Relaxed crystal structures

Cs3BP2 (C2/c), relaxed in r2SCAN+rVV10:
{"group": "C2/c", "cell": {"a": 9.76, "b": 9.582, "c": 9.823, "beta": 109.77}, "sites": [["Cs", "4e", 0, 0.1592, 0.25], ["Cs", "8f", 0.2032, 0.4495, 0.9823], ["B", "4e", 0, 0.788, 0.25], ["P", "8f", 0.1188, 0.2142, 0.6481]]}

Na3BP2 (P21/c), relaxed in r2SCAN+rVV10:
{"group": "P2_1/c", "cell": {"a": 6.953, "b": 9.16, "c": 9.066, "beta": 110.91}, "sites": [["Na", "4e", 0.2417, 0.4322, 0.476], ["Na", "4e", 0.2223, 0.0256, 0.3898], ["Na", "4e", 0.7375, 0.2137, 0.3177], ["B", "4e", 0.2262, 0.328, 0.1821], ["P", "4e", 0.4489, 0.4391, 0.2321], ["P", "4e", 0.9969, 0.2237, 0.1353]]}

Cs3BP2 (P21/c), no spin, relaxed in r2SCAN+rVV10:
{"group": "P2_1/c", "cell": {"a": 8.729, "b": 10.089, "c": 10.797, "beta": 107.77}, "sites": [["Cs", "4e", 0.2621, 0.4418, 0.5029], ["Cs", "4e", 0.2778, 0.0586, 0.3937], ["Cs", "4e", 0.8012, 0.1551, 0.3229], ["B", "4e", 0.2479, 0.3244, 0.1954], ["P", "4e", 0.4575, 0.3531, 0.2463], ["P", "4e", 0.0379, 0.2963, 0.1478]]}

Cs3BAs2 (P21/c), relaxed in r2SCAN+rVV10:
{"group": "P2_1/c", "cell": {"a": 8.946, "b": 10.29, "c": 10.977, "beta": 107.66}, "sites": [["Cs", "4e", 0.2611, 0.4406, 0.5022], ["Cs", "4e", 0.2786, 0.0602, 0.3947], ["Cs", "4e", 0.8013, 0.1506, 0.3222], ["B", "4e", 0.2488, 0.3231, 0.1957], ["As", "4e", 0.4646, 0.3519, 0.2483], ["As", "4e", 0.0325, 0.2954, 0.1468]]}

Fr3BP2 (P21/c), relaxed in r2SCAN+rVV10:
{"group": "P2_1/c", "cell": {"a": 8.882, "b": 10.226, "c": 11.032, "beta": 108.04}, "sites": [["Fr", "4e", 0.2608, 0.4436, 0.5028], ["Fr", "4e", 0.2773, 0.0567, 0.3918], ["Fr", "4e", 0.8005, 0.1604, 0.3231], ["B", "4e", 0.246, 0.3256, 0.1945], ["P", "4e", 0.4524, 0.355, 0.2449], ["P", "4e", 0.0394, 0.2962, 0.1474]]}

K3BP2 (P21/c), relaxed in r2SCAN+rVV10:
{"group": "P2_1/c", "cell": {"a": 8.08, "b": 9.383, "c": 10.023, "beta": 109.9}, "sites": [["K", "4e", 0.2526, 0.4353, 0.4931], ["K", "4e", 0.2702, 0.0569, 0.3887], ["K", "4e", 0.7848, 0.1579, 0.3193], ["B", "4e", 0.2398, 0.3242, 0.1903], ["P", "4e", 0.4639, 0.3737, 0.2448], ["P", "4e", 0.0152, 0.2751, 0.141]]}

Cs3BSb2 (P21/c), relaxed in r2SCAN+rVV10:
{"group": "P2_1/c", "cell": {"a": 9.571, "b": 10.794, "c": 11.418, "beta": 107.33}, "sites": [["Cs", "4e", 0.2572, 0.4365, 0.5003], ["Cs", "4e", 0.2787, 0.0644, 0.3967], ["Cs", "4e", 0.7991, 0.1396, 0.3198], ["B", "4e", 0.2504, 0.3203, 0.1964], ["Sb", "4e", 0.4743, 0.349, 0.2521], ["Sb", "4e", 0.0255, 0.2938, 0.1453]]}

Cs3BN2 (P21/c), relaxed in r2SCAN+rVV10:
{"group": "P2_1/c", "cell": {"a": 7.336, "b": 9.309, "c": 9.803, "beta": 113.52}, "sites": [["Cs", "4e", 0.252, 0.4559, 0.5023], ["Cs", "4e", 0.2322, 0.0488, 0.394], ["Cs", "4e", 0.7322, 0.2012, 0.2986], ["B", "4e", 0.1922, 0.3221, 0.1834], ["N", "4e", 0.3753, 0.3814, 0.2416], ["N", "4e", 0.0116, 0.2589, 0.1274]]}
